Relaxed structures: P63/mmc Pt2Si3(0001) on P-3m1 CaCd2P2(0001)

9 cells of Pt2Si3(0001) on 7 of CaCd2P2(0001), with [1-210] along [5-4-10]; the film is strained by −3.3% and −3.3% in the plane and +2.8% along its normal. The learned potential PET-MAD placed the film on the substrate, for up to three pairs of terminations. DFT then relaxed up to 6 Å on each side of the interface, with the rest of the substrate held and the rest of the film rigid, and the same atoms of each slab alone.

The interface (28 Ca, 56 Cd, 56 P, 36 Pt and 54 Si atoms), relaxed in r2SCAN+rVV10:
230
Lattice="-2.1387 11.1129 0 -8.5548 -7.4086 0 0 0 51.2" pbc="T T F"
Cd -8.557 -2.467 6.561
Cd -4.28 -2.467 6.561
Cd -6.419 1.237 6.561
Cd -2.141 1.237 6.561
Cd -8.557 4.941 6.561
Cd -4.28 4.941 6.561
Cd -2.141 8.646 6.561
P -8.559 -4.937 7.1
P -6.42 -1.233 7.1
P -2.143 -1.233 7.1
P -8.559 2.471 7.1
P -4.281 2.471 7.1
P -6.42 6.176 7.1
P -2.143 6.176 7.1
Ca -6.416 -3.702 8.884
Ca -8.554 0.002 8.884
Ca -4.277 0.002 8.884
Ca 0 0.002 8.884
Ca -6.416 3.706 8.884
Ca -2.138 3.706 8.884
Ca -4.277 7.411 8.884
P -8.555 -2.469 10.543
P -4.277 -2.469 10.543
P -6.416 1.235 10.543
P -2.139 1.235 10.543
P -8.555 4.939 10.543
P -4.277 4.939 10.543
P -2.139 8.644 10.543
Cd -8.555 -4.939 11.379
Cd -6.416 -1.235 11.379
Cd -2.139 -1.235 11.379
Cd -8.555 2.469 11.379
Cd -4.277 2.47 11.379
Cd -6.416 6.174 11.379
Cd -2.139 6.174 11.379
Cd -8.555 -2.47 13.31
Cd -4.277 -2.47 13.31
Cd -6.416 1.235 13.31
Cd -2.139 1.235 13.31
Cd -8.555 4.939 13.31
Cd -4.277 4.939 13.31
Cd -2.139 8.643 13.31
P -8.555 -4.939 14.17
P -6.416 -1.235 14.17
P -2.139 -1.235 14.17
P -8.555 2.469 14.17
P -4.277 2.47 14.17
P -6.416 6.174 14.17
P -2.139 6.174 14.17
Ca -6.416 -3.704 15.85
Ca -8.555 0 15.85
Ca -4.277 0 15.85
Ca 0 0 15.85
Ca -6.416 3.704 15.85
Ca -2.139 3.704 15.85
Ca -4.277 7.409 15.85
P -8.555 -2.47 17.53
P -4.277 -2.47 17.53
P -6.416 1.235 17.53
P -2.139 1.235 17.53
P -8.555 4.939 17.53
P -4.277 4.939 17.53
P -2.139 8.643 17.53
Cd -8.555 -4.939 18.39
Cd -6.416 -1.235 18.39
Cd -2.139 -1.235 18.39
Cd -8.555 2.469 18.39
Cd -4.277 2.47 18.39
Cd -6.416 6.174 18.39
Cd -2.139 6.174 18.39
Cd -8.555 -2.47 20.321
Cd -4.277 -2.47 20.321
Cd -6.416 1.235 20.321
Cd -2.139 1.235 20.321
Cd -8.555 4.939 20.321
Cd -4.277 4.939 20.321
Cd -2.139 8.643 20.321
P -8.555 -4.939 21.181
P -6.416 -1.235 21.181
P -2.139 -1.235 21.181
P -8.555 2.469 21.181
P -4.277 2.47 21.181
P -6.416 6.174 21.181
P -2.139 6.174 21.181
Ca -6.416 -3.704 22.861
Ca -8.555 0 22.861
Ca -4.277 0 22.861
Ca 0 0 22.861
Ca -6.416 3.704 22.861
Ca -2.139 3.704 22.861
Ca -4.277 7.409 22.861
P -8.555 -2.47 24.541
P -4.277 -2.47 24.541
P -6.416 1.235 24.541
P -2.139 1.235 24.541
P -8.555 4.939 24.541
P -4.277 4.939 24.541
P -2.139 8.643 24.541
Cd -8.555 -4.939 25.401
Cd -6.416 -1.235 25.401
Cd -2.139 -1.235 25.401
Cd -8.555 2.469 25.401
Cd -4.277 2.47 25.401
Cd -6.416 6.174 25.401
Cd -2.139 6.174 25.401
Cd -8.555 -2.47 27.332
Cd -4.277 -2.47 27.332
Cd -6.416 1.235 27.332
Cd -2.139 1.235 27.332
Cd -8.555 4.939 27.332
Cd -4.277 4.939 27.332
Cd -2.139 8.643 27.332
P -8.554 -4.946 28.19
P -6.41 -1.243 28.223
P -2.133 -1.233 28.185
P -8.56 2.472 28.169
P -4.277 2.472 28.168
P -6.411 6.173 28.165
P -2.144 6.166 28.163
Ca -8.623 -0.004 29.809
Ca -6.414 3.715 29.834
Ca -6.375 -3.794 29.859
Ca -4.223 0.057 29.851
Ca -2.155 3.699 29.861
Ca -4.276 7.391 29.852
Ca -2.139 11.108 29.853
P -6.498 1.271 31.482
P -4.29 4.951 31.489
P -2.141 8.524 31.514
P -8.561 -2.575 31.561
P -4.18 -2.454 31.599
P -2.245 1.3 31.614
P -8.455 4.948 31.579
Cd -6.415 -1.232 31.859
Cd -8.642 2.482 32.198
Cd -8.539 -5.08 32.259
Cd -2.006 -1.178 32.255
Cd -4.561 2.576 32.488
Cd -2.116 6.029 32.492
Cd -6.331 6.224 32.529
Pt -4.285 4.964 34.136
Pt -1.683 8.299 34.129
Pt -8.835 -2.953 34.174
Pt -3.521 -2.573 34.226
Pt -2.802 1.358 34.175
Pt -6.986 1.422 34.29
Pt -8.243 5.129 34.339
Pt -6.27 -1.453 34.542
Pt -0.192 0.107 34.451
Si -2.441 3.642 34.806
Si -3.766 7.21 34.806
Si -8.49 -0.66 34.891
Si -4.916 0.444 34.947
Si -6.283 3.849 34.89
Si -5.535 -3.616 34.989
Si -8.197 -5.086 35.079
Si -2.249 -0.764 35.089
Si -8.899 2.721 35.09
Si -1.695 7.869 36.444
Si -9.086 -3.107 36.547
Si -3.094 1.492 36.505
Si -4.227 4.968 36.511
Si -3.271 -2.648 36.625
Si -6.81 2.013 36.629
Si -7.936 5.562 36.628
Si -6.35 -1.319 36.895
Si -0.109 0.095 36.851
Pt -8.654 -0.981 37.431
Pt -5.07 0.634 37.434
Pt -3.671 7.083 37.446
Pt -7.996 -5.059 37.496
Pt -5.339 -3.405 37.493
Pt -2.333 -0.558 37.493
Pt -9.08 2.239 37.508
Pt -2.57 3.545 37.474
Pt -6.236 4.196 37.495
Si -5.712 6.519 38.825
Si -2.785 9.098 38.835
Si -1.405 1.658 38.919
Si -4.795 2.787 38.863
Si -2.043 5.518 38.87
Si -7.729 0.569 39.043
Si -8.464 4.195 38.975
Si -7.163 -3.253 39.083
Si -4.193 -0.88 39.136
Pt -7.776 -5.327 40.218
Pt -4.924 -2.857 40.218
Pt -8.489 -1.622 40.218
Pt -2.073 -0.387 40.218
Pt -5.637 0.847 40.218
Pt -9.202 2.082 40.218
Pt -2.786 3.317 40.218
Pt -6.35 4.552 40.218
Pt -3.499 7.021 40.218
Si -9.201 -3.678 41.218
Si -6.349 -1.208 41.218
Si -9.914 0.027 41.218
Si -3.498 1.261 41.218
Si -7.062 2.496 41.218
Si -10.627 3.731 41.218
Si -4.211 4.966 41.218
Si -7.775 6.201 41.218
Si -4.924 8.67 41.218
Si -7.779 -5.319 42.655
Si -4.928 -2.849 42.655
Si -8.492 -1.614 42.655
Si -2.076 -0.38 42.655
Si -5.641 0.855 42.655
Si -9.205 2.09 42.655
Si -2.789 3.325 42.655
Si -6.354 4.559 42.655
Si -3.502 7.029 42.655
Pt -9.204 -3.67 43.715
Pt -6.353 -1.201 43.715
Pt -9.917 0.034 43.715
Pt -3.501 1.269 43.715
Pt -7.066 2.503 43.715
Pt -10.63 3.738 43.715
Pt -4.214 4.973 43.715
Pt -7.778 6.208 43.715
Pt -4.927 8.677 43.715
Si -7.066 -3.258 44.661
Si -4.215 -0.788 44.661
Si -7.779 0.447 44.661
Si -1.363 1.681 44.661
Si -4.927 2.916 44.661
Si -8.492 4.151 44.661
Si -2.076 5.386 44.661
Si -5.64 6.62 44.661
Si -2.789 9.09 44.661

The strained slab of P63/mmc Pt2Si3(0001) alone (36 Pt and 54 Si atoms), relaxed in r2SCAN+rVV10:
90
Lattice="-2.1387 11.1129 0 -8.5548 -7.4086 0 0 0 24" pbc="T T F"
Si -5.086 -3.447 6.409
Si -9.363 1.492 6.406
Si -2.947 2.727 6.406
Pt -3.172 -2.117 6.786
Pt -5.767 -1.218 6.786
Pt -3.676 0.623 6.783
Pt -7.45 2.823 6.785
Pt -10.044 3.721 6.787
Pt -1.033 4.057 6.786
Pt -3.627 4.956 6.786
Pt -7.954 5.561 6.784
Pt -1.538 6.797 6.783
Si -8.075 -5.061 7.295
Si -8.013 -1.625 7.292
Si -1.597 -0.39 7.293
Si -5.937 1.113 7.293
Si -5.874 4.549 7.289
Si -3.798 7.287 7.294
Si -9.869 0.04 9.03
Si -3.453 1.275 9.03
Si -7.729 6.214 9.03
Si -2.882 -2.374 9.079
Si -6.158 -1.239 9.079
Si -7.16 2.565 9.078
Si -10.435 3.7 9.079
Si -0.743 3.799 9.079
Si -4.02 4.935 9.079
Pt -7.785 -5.255 9.916
Pt -8.366 -1.597 9.916
Pt -1.95 -0.362 9.916
Pt -5.646 0.919 9.916
Pt -6.227 4.577 9.916
Pt -3.508 7.093 9.916
Pt -4.904 -2.915 10.098
Pt -9.181 2.023 10.098
Pt -2.766 3.259 10.098
Si -4.163 -0.779 11.255
Si -8.44 4.16 11.255
Si -2.024 5.395 11.255
Si -7.056 -3.294 11.412
Si -7.722 0.394 11.412
Si -1.306 1.629 11.412
Si -4.918 2.88 11.413
Si -5.584 6.568 11.412
Si -2.779 9.053 11.412
Pt -7.747 -5.367 12.731
Pt -4.895 -2.897 12.731
Pt -8.459 -1.663 12.731
Pt -2.043 -0.428 12.731
Pt -5.608 0.807 12.731
Pt -9.172 2.041 12.731
Pt -2.756 3.276 12.731
Pt -6.321 4.511 12.731
Pt -3.469 6.981 12.731
Si -9.172 -3.718 13.73
Si -6.32 -1.249 13.73
Si -9.884 -0.014 13.73
Si -3.468 1.221 13.73
Si -7.033 2.456 13.73
Si -10.597 3.69 13.73
Si -4.181 4.925 13.73
Si -7.746 6.16 13.73
Si -4.894 8.63 13.73
Si -7.75 -5.359 15.167
Si -4.898 -2.89 15.167
Si -8.463 -1.655 15.167
Si -2.047 -0.42 15.167
Si -5.611 0.815 15.167
Si -9.176 2.049 15.167
Si -2.76 3.284 15.167
Si -6.324 4.519 15.167
Si -3.473 6.988 15.167
Pt -9.175 -3.711 16.228
Pt -6.323 -1.241 16.228
Pt -9.888 -0.007 16.228
Pt -3.472 1.228 16.228
Pt -7.036 2.463 16.228
Pt -10.601 3.698 16.228
Pt -4.185 4.932 16.228
Pt -7.749 6.167 16.228
Pt -4.897 8.637 16.228
Si -7.037 -3.298 17.173
Si -4.185 -0.829 17.173
Si -7.75 0.406 17.173
Si -1.333 1.641 17.173
Si -4.898 2.876 17.173
Si -8.463 4.11 17.173
Si -2.046 5.345 17.173
Si -5.611 6.58 17.173
Si -2.759 9.049 17.173

The interface (28 Ca, 56 Cd, 56 P, 36 Pt and 54 Si atoms), relaxed in r2SCAN+rVV10:
230
Lattice="-2.1387 11.1129 0 -8.5548 -7.4086 0 0 0 51.84" pbc="T T F"
Cd -8.557 -2.467 6.652
Cd -4.28 -2.467 6.652
Cd -6.419 1.237 6.652
Cd -2.141 1.237 6.652
Cd -8.557 4.941 6.652
Cd -4.28 4.941 6.652
Cd -2.141 8.646 6.652
P -8.559 -4.937 7.19
P -6.42 -1.233 7.19
P -2.143 -1.233 7.19
P -8.559 2.471 7.19
P -4.281 2.471 7.19
P -6.42 6.176 7.19
P -2.143 6.176 7.19
Ca -6.416 -3.702 8.974
Ca -8.554 0.002 8.974
Ca -4.277 0.002 8.974
Ca 0 0.002 8.974
Ca -6.416 3.706 8.974
Ca -2.138 3.706 8.974
Ca -4.277 7.411 8.974
P -8.555 -2.469 10.633
P -4.277 -2.469 10.633
P -6.416 1.235 10.633
P -2.139 1.235 10.633
P -8.555 4.939 10.633
P -4.277 4.939 10.633
P -2.139 8.644 10.633
Cd -8.555 -4.939 11.469
Cd -6.416 -1.235 11.469
Cd -2.139 -1.235 11.469
Cd -8.555 2.469 11.469
Cd -4.277 2.47 11.469
Cd -6.416 6.174 11.469
Cd -2.139 6.174 11.469
Cd -8.555 -2.47 13.401
Cd -4.277 -2.47 13.401
Cd -6.416 1.235 13.401
Cd -2.139 1.235 13.401
Cd -8.555 4.939 13.401
Cd -4.277 4.939 13.401
Cd -2.139 8.643 13.401
P -8.555 -4.939 14.26
P -6.416 -1.235 14.26
P -2.139 -1.235 14.26
P -8.555 2.469 14.26
P -4.277 2.47 14.26
P -6.416 6.174 14.26
P -2.139 6.174 14.26
Ca -6.416 -3.704 15.94
Ca -8.555 0 15.94
Ca -4.277 0 15.94
Ca 0 0 15.94
Ca -6.416 3.704 15.94
Ca -2.139 3.704 15.94
Ca -4.277 7.409 15.94
P -8.555 -2.47 17.62
P -4.277 -2.47 17.62
P -6.416 1.235 17.62
P -2.139 1.235 17.62
P -8.555 4.939 17.62
P -4.277 4.939 17.62
P -2.139 8.643 17.62
Cd -8.555 -4.939 18.48
Cd -6.416 -1.235 18.48
Cd -2.139 -1.235 18.48
Cd -8.555 2.469 18.48
Cd -4.277 2.47 18.48
Cd -6.416 6.174 18.48
Cd -2.139 6.174 18.48
Cd -8.555 -2.47 20.411
Cd -4.277 -2.47 20.411
Cd -6.416 1.235 20.411
Cd -2.139 1.235 20.411
Cd -8.555 4.939 20.411
Cd -4.277 4.939 20.411
Cd -2.139 8.643 20.411
P -8.555 -4.939 21.271
P -6.416 -1.235 21.271
P -2.139 -1.235 21.271
P -8.555 2.469 21.271
P -4.277 2.47 21.271
P -6.416 6.174 21.271
P -2.139 6.174 21.271
Ca -6.416 -3.704 22.951
Ca -8.555 0 22.951
Ca -4.277 0 22.951
Ca 0 0 22.951
Ca -6.416 3.704 22.951
Ca -2.139 3.704 22.951
Ca -4.277 7.409 22.951
P -8.555 -2.47 24.631
P -4.277 -2.47 24.631
P -6.416 1.235 24.631
P -2.139 1.235 24.631
P -8.555 4.939 24.631
P -4.277 4.939 24.631
P -2.139 8.643 24.631
Cd -8.555 -4.939 25.491
Cd -6.416 -1.235 25.491
Cd -2.139 -1.235 25.491
Cd -8.555 2.469 25.491
Cd -4.277 2.47 25.491
Cd -6.416 6.174 25.491
Cd -2.139 6.174 25.491
Cd -8.555 -2.47 27.422
Cd -4.277 -2.47 27.422
Cd -6.416 1.235 27.422
Cd -2.139 1.235 27.422
Cd -8.555 4.939 27.422
Cd -4.277 4.939 27.422
Cd -2.139 8.643 27.422
P -8.571 -4.935 28.244
P -6.41 6.188 28.226
P -6.4 -1.21 28.297
P -2.148 -1.24 28.331
P -8.562 2.443 28.272
P -4.26 2.444 28.28
P -2.145 6.184 28.259
Ca -6.409 -3.662 29.888
Ca -0.009 0.027 29.917
Ca -6.369 3.688 29.87
Ca -2.142 3.761 29.888
Ca -8.588 -0.04 29.954
Ca -4.313 7.338 29.994
Ca -4.266 0.003 30.062
P -8.5 4.946 31.159
P -8.608 -2.422 31.467
P -4.434 4.934 31.485
P -2.187 8.439 31.814
P -4.413 -2.502 31.949
P -6.233 1.313 31.853
P -1.893 1.147 32.004
Cd -8.561 2.649 32.241
Cd -8.258 -4.839 32.292
Cd -2.2 -1.359 32.383
Cd -6.613 -1.21 32.56
Cd -3.857 2.733 32.553
Cd -2.257 5.694 32.624
Cd -6.669 6.002 32.593
Si -2.648 8.132 34.03
Si -5.739 1.409 34.09
Si -4.335 -2.302 34.392
Si -1.863 0.659 34.399
Si -7.344 -4.848 34.634
Si -8.661 2.699 34.706
Si -8.06 -1.142 34.847
Si -2.382 3.99 34.872
Si -5.482 5.238 34.86
Pt -2.127 -1.653 35.243
Pt -3.671 1.972 35.279
Pt -3.352 6.198 35.285
Pt -5.096 -4.359 35.433
Pt -5.782 -0.585 35.356
Pt -8.32 -6.914 35.502
Pt -6.375 3.148 35.549
Pt -9.483 0.59 35.599
Pt -8.747 -3.22 35.694
Si -8.146 4.649 36.485
Si -3.721 -0.165 36.749
Si -7.29 1.054 36.715
Si -5.095 7.278 36.714
Si -6.543 -2.714 36.764
Si -0.859 2.175 36.917
Si -1.55 5.945 37.004
Si -2.277 9.655 37.028
Si -4.503 3.48 37.114
Pt -2.343 -1.858 38.097
Pt -5.85 -0.674 38.143
Pt -2.963 1.801 38.111
Pt -3.753 5.536 38.112
Pt -7.862 -6.773 38.227
Pt -5.115 -4.271 38.2
Pt -8.711 -3.077 38.33
Pt -9.413 0.586 38.286
Pt -6.626 3.001 38.275
Si -1.532 0.174 39.146
Si -5.119 1.386 39.145
Si -5.885 5.128 39.145
Si -7.238 -4.713 39.181
Si -4.425 -2.255 39.189
Si -7.955 -1.027 39.206
Si -8.734 2.637 39.239
Si -2.331 3.893 39.167
Si -3.056 7.602 39.154
Si -7.995 -6.79 40.648
Si -5.143 -4.32 40.648
Si -8.708 -3.086 40.648
Si -2.292 -1.851 40.648
Si -5.856 -0.616 40.648
Si -9.421 0.619 40.648
Si -3.005 1.854 40.648
Si -6.569 3.088 40.648
Si -3.717 5.558 40.648
Pt -7.284 -4.733 41.62
Pt -4.432 -2.263 41.62
Pt -7.996 -1.028 41.62
Pt -1.58 0.206 41.62
Pt -5.145 1.441 41.62
Pt -8.709 2.676 41.62
Pt -2.293 3.911 41.62
Pt -5.858 5.145 41.62
Pt -3.006 7.615 41.62
Si -6.575 -2.667 43.023
Si -3.724 -0.197 43.023
Si -7.288 1.037 43.023
Si -0.872 2.272 43.023
Si -4.437 3.507 43.023
Si -8.001 4.742 43.023
Si -1.585 5.976 43.023
Si -5.149 7.211 43.023
Si -2.298 9.681 43.023
Pt -7.292 -4.722 44.382
Pt -4.441 -2.253 44.382
Pt -8.005 -1.018 44.382
Pt -1.589 0.217 44.382
Pt -5.154 1.452 44.382
Pt -8.718 2.687 44.382
Pt -2.302 3.921 44.382
Pt -5.867 5.156 44.382
Pt -3.015 7.626 44.382
Si -8.007 -6.78 45.208
Si -5.156 -4.311 45.208
Si -8.72 -3.076 45.208
Si -2.304 -1.841 45.208
Si -5.869 -0.606 45.208
Si -9.433 0.628 45.208
Si -3.017 1.863 45.208
Si -6.582 3.098 45.208
Si -3.73 5.567 45.208

The strained slab of P63/mmc Pt2Si3(0001) alone (36 Pt and 54 Si atoms), relaxed in r2SCAN+rVV10:
90
Lattice="-2.1387 11.1129 0 -8.5548 -7.4086 0 0 0 25.6" pbc="T T F"
Si -2.895 7.657 6.969
Si -5.098 1.417 7.085
Si -7.244 -4.745 8.109
Si -4.287 -2.177 8.21
Si -7.936 -0.919 8.194
Si -1.665 0.153 8.198
Si -8.583 2.58 8.203
Si -2.394 3.917 8.189
Si -5.68 5.076 8.201
Pt -3.508 5.978 8.636
Pt -5.691 -0.315 8.726
Pt -9.734 0.558 8.703
Pt -3.315 1.789 8.75
Pt -6.265 2.821 8.719
Pt -4.083 8.949 8.658
Pt -7.972 -6.822 8.854
Pt -5.069 -4.328 8.865
Pt -8.698 -3.076 8.854
Si -0.902 2.206 10.142
Si -6.572 -2.747 10.241
Si -7.268 0.988 10.182
Si -7.993 4.68 10.201
Si -5.077 7.165 10.213
Si -3.754 -0.221 10.275
Si -4.46 3.37 10.348
Si -1.611 5.95 10.268
Si -2.311 9.57 10.315
Pt -2.372 -1.907 11.51
Pt -5.911 -0.741 11.534
Pt -9.383 0.525 11.537
Pt -6.642 3.025 11.539
Pt -3.763 5.437 11.489
Pt -8.037 -6.911 11.576
Pt -5.173 -4.422 11.584
Pt -8.759 -3.188 11.567
Pt -2.973 1.768 11.563
Si -7.316 -4.825 12.493
Si -4.462 -2.349 12.531
Si -8.023 -1.131 12.538
Si -1.599 0.105 12.543
Si -5.17 1.359 12.466
Si -8.741 2.589 12.543
Si -2.329 3.851 12.537
Si -5.867 5.065 12.531
Si -3.031 7.537 12.466
Si -7.994 -6.822 13.982
Si -5.142 -4.353 13.982
Si -8.707 -3.118 13.982
Si -2.291 -1.883 13.982
Si -5.855 -0.649 13.982
Si -9.42 0.586 13.982
Si -3.004 1.821 13.982
Si -6.568 3.056 13.982
Si -3.717 5.525 13.982
Pt -7.283 -4.766 14.954
Pt -4.431 -2.296 14.954
Pt -7.996 -1.061 14.954
Pt -1.579 0.174 14.954
Pt -5.144 1.408 14.954
Pt -8.708 2.643 14.954
Pt -2.292 3.878 14.954
Pt -5.857 5.113 14.954
Pt -3.005 7.582 14.954
Si -6.574 -2.7 16.358
Si -3.723 -0.23 16.358
Si -7.287 1.005 16.358
Si -0.871 2.24 16.358
Si -4.436 3.474 16.358
Si -8 4.709 16.358
Si -1.584 5.944 16.358
Si -5.149 7.179 16.358
Si -2.297 9.648 16.358
Pt -7.292 -4.755 17.716
Pt -4.44 -2.285 17.716
Pt -8.004 -1.05 17.716
Pt -1.588 0.184 17.716
Pt -5.153 1.419 17.716
Pt -8.717 2.654 17.716
Pt -2.301 3.889 17.716
Pt -5.866 5.123 17.716
Pt -3.014 7.593 17.716
Si -8.007 -6.813 18.542
Si -5.155 -4.343 18.542
Si -8.719 -3.109 18.542
Si -2.303 -1.874 18.542
Si -5.868 -0.639 18.542
Si -9.432 0.596 18.542
Si -3.016 1.83 18.542
Si -6.581 3.065 18.542
Si -3.729 5.535 18.542

The interface (28 Ca, 56 Cd, 56 P, 36 Pt and 54 Si atoms), relaxed in r2SCAN+rVV10:
230
Lattice="-2.1387 11.1129 0 -8.5548 -7.4086 0 0 0 51.84" pbc="T T F"
Cd -8.557 -2.467 6.686
Cd -4.28 -2.467 6.686
Cd -6.419 1.237 6.686
Cd -2.141 1.237 6.686
Cd -8.557 4.941 6.686
Cd -4.28 4.941 6.686
Cd -2.141 8.646 6.686
P -8.559 -4.937 7.225
P -6.42 -1.233 7.225
P -2.143 -1.233 7.225
P -8.559 2.471 7.225
P -4.281 2.471 7.225
P -6.42 6.176 7.225
P -2.143 6.176 7.225
Ca -6.416 -3.702 9.009
Ca -8.554 0.002 9.009
Ca -4.277 0.002 9.009
Ca 0 0.002 9.009
Ca -6.416 3.706 9.009
Ca -2.138 3.706 9.009
Ca -4.277 7.411 9.009
P -8.555 -2.469 10.668
P -4.277 -2.469 10.668
P -6.416 1.235 10.668
P -2.139 1.235 10.668
P -8.555 4.939 10.668
P -4.277 4.939 10.668
P -2.139 8.644 10.668
Cd -8.555 -4.939 11.504
Cd -6.416 -1.235 11.504
Cd -2.139 -1.235 11.504
Cd -8.555 2.469 11.504
Cd -4.277 2.47 11.504
Cd -6.416 6.174 11.504
Cd -2.139 6.174 11.504
Cd -8.555 -2.47 13.435
Cd -4.277 -2.47 13.435
Cd -6.416 1.235 13.435
Cd -2.139 1.235 13.435
Cd -8.555 4.939 13.435
Cd -4.277 4.939 13.435
Cd -2.139 8.643 13.435
P -8.555 -4.939 14.295
P -6.416 -1.235 14.295
P -2.139 -1.235 14.295
P -8.555 2.469 14.295
P -4.277 2.47 14.295
P -6.416 6.174 14.295
P -2.139 6.174 14.295
Ca -6.416 -3.704 15.975
Ca -8.555 0 15.975
Ca -4.277 0 15.975
Ca 0 0 15.975
Ca -6.416 3.704 15.975
Ca -2.139 3.704 15.975
Ca -4.277 7.409 15.975
P -8.555 -2.47 17.655
P -4.277 -2.47 17.655
P -6.416 1.235 17.655
P -2.139 1.235 17.655
P -8.555 4.939 17.655
P -4.277 4.939 17.655
P -2.139 8.643 17.655
Cd -8.555 -4.939 18.515
Cd -6.416 -1.235 18.515
Cd -2.139 -1.235 18.515
Cd -8.555 2.469 18.515
Cd -4.277 2.47 18.515
Cd -6.416 6.174 18.515
Cd -2.139 6.174 18.515
Cd -8.555 -2.47 20.446
Cd -4.277 -2.47 20.446
Cd -6.416 1.235 20.446
Cd -2.139 1.235 20.446
Cd -8.555 4.939 20.446
Cd -4.277 4.939 20.446
Cd -2.139 8.643 20.446
P -8.555 -4.939 21.306
P -6.416 -1.235 21.306
P -2.139 -1.235 21.306
P -8.555 2.469 21.306
P -4.277 2.47 21.306
P -6.416 6.174 21.306
P -2.139 6.174 21.306
Ca -6.416 -3.704 22.986
Ca -8.555 0 22.986
Ca -4.277 0 22.986
Ca 0 0 22.986
Ca -6.416 3.704 22.986
Ca -2.139 3.704 22.986
Ca -4.277 7.409 22.986
P -8.555 -2.47 24.666
P -4.277 -2.47 24.666
P -6.416 1.235 24.666
P -2.139 1.235 24.666
P -8.555 4.939 24.666
P -4.277 4.939 24.666
P -2.139 8.643 24.666
Cd -8.555 -4.939 25.526
Cd -6.416 -1.235 25.526
Cd -2.139 -1.235 25.526
Cd -8.555 2.469 25.526
Cd -4.277 2.47 25.526
Cd -6.416 6.174 25.526
Cd -2.139 6.174 25.526
Cd -8.555 -2.47 27.457
Cd -4.277 -2.47 27.457
Cd -6.416 1.235 27.457
Cd -2.139 1.235 27.457
Cd -8.555 4.939 27.457
Cd -4.277 4.939 27.457
Cd -2.139 8.643 27.457
P -8.554 -4.939 28.239
P -6.401 -1.247 28.283
P -8.573 2.465 28.284
P -4.272 2.49 28.283
P -2.136 -1.266 28.353
P -6.389 6.192 28.353
P -2.166 6.189 28.35
Ca -6.453 -3.773 29.926
Ca -8.552 -0.053 29.948
Ca -4.229 0.033 29.949
Ca -0.041 0.07 29.929
Ca -6.466 3.734 29.949
Ca -2.056 3.712 29.924
Ca -4.274 7.412 30.265
P -6.415 1.243 31.317
P -8.436 -2.549 31.452
P -2.124 1.384 31.458
P -8.688 4.89 31.469
P -4.14 -2.411 32.195
P -4.389 5.034 32.198
P -2.158 8.5 32.19
Cd -6.455 -1.123 32.319
Cd -4.345 2.385 32.328
Cd -8.442 2.457 32.327
Cd -8.561 -4.931 32.668
Cd -1.98 -0.822 32.665
Cd -1.851 5.841 32.675
Cd -6.841 6.107 32.669
Si -3.735 -2.203 34.485
Si -4.773 5.295 34.485
Si -2.192 8.051 34.479
Si -0.699 0.346 34.739
Si -6.381 -4.488 34.758
Si -7.137 -0.764 34.751
Si -4.332 1.61 34.758
Si -7.786 2.851 34.76
Si -1.502 4.119 34.75
Pt -9.371 -1.114 35.634
Pt -6.983 4.967 35.64
Pt -4.275 7.419 35.608
Pt -8.56 -4.939 35.694
Pt -2.909 -0.131 35.656
Pt -5.736 -2.471 35.841
Pt -6.419 1.234 35.931
Pt -9.969 2.495 35.854
Pt -3.557 3.692 35.859
Si -7.936 -2.811 36.705
Si -2.167 1.95 36.709
Si -9.168 4.563 36.712
Si -4.999 -0.432 36.829
Si -8.572 0.823 36.825
Si -5.702 3.296 36.83
Si -2.893 5.785 36.792
Si -6.387 7.013 36.787
Si -3.568 9.433 36.791
Si -4.292 7.403 38.131
Si -8.575 -4.956 38.175
Si -9.326 -1.233 38.172
Si -2.863 -0.061 38.184
Si -7.107 4.946 38.172
Si -5.738 -2.511 38.258
Si -6.428 1.209 38.328
Si -9.996 2.481 38.269
Si -3.563 3.68 38.272
Pt -7.896 -2.9 39.188
Pt -2.143 2.011 39.196
Pt -9.268 4.545 39.195
Pt -2.886 5.756 39.243
Pt -6.415 6.982 39.242
Pt -3.577 9.428 39.249
Pt -4.999 -0.46 39.26
Pt -8.589 0.804 39.255
Pt -5.712 3.28 39.259
Si -6.434 -4.548 40.604
Si -3.582 -2.078 40.604
Si -7.147 -0.844 40.604
Si -0.731 0.391 40.604
Si -4.295 1.626 40.604
Si -7.86 2.861 40.604
Si -1.444 4.095 40.604
Si -5.008 5.33 40.604
Si -2.156 7.8 40.604
Pt -7.863 -2.902 41.983
Pt -5.011 -0.432 41.983
Pt -8.576 0.802 41.983
Pt -2.16 2.037 41.983
Pt -5.724 3.272 41.983
Pt -9.289 4.507 41.983
Pt -2.873 5.741 41.983
Pt -6.437 6.976 41.983
Pt -3.586 9.446 41.983
Si -8.576 -4.96 42.85
Si -5.724 -2.491 42.85
Si -9.289 -1.256 42.85
Si -2.873 -0.021 42.85
Si -6.437 1.214 42.85
Si -10.002 2.448 42.85
Si -3.586 3.683 42.85
Si -7.15 4.918 42.85
Si -4.299 7.387 42.85
Si -7.86 -2.907 44.489
Si -5.009 -0.437 44.489
Si -8.573 0.798 44.489
Si -2.157 2.032 44.489
Si -5.722 3.267 44.489
Si -9.286 4.502 44.489
Si -2.87 5.737 44.489
Si -6.435 6.971 44.489
Si -3.583 9.441 44.489
Pt -8.573 -4.965 45.214
Pt -5.722 -2.495 45.214
Pt -9.286 -1.26 45.214
Pt -2.87 -0.025 45.214
Pt -6.434 1.209 45.214
Pt -9.999 2.444 45.214
Pt -3.583 3.679 45.214
Pt -7.147 4.914 45.214
Pt -4.296 7.383 45.214
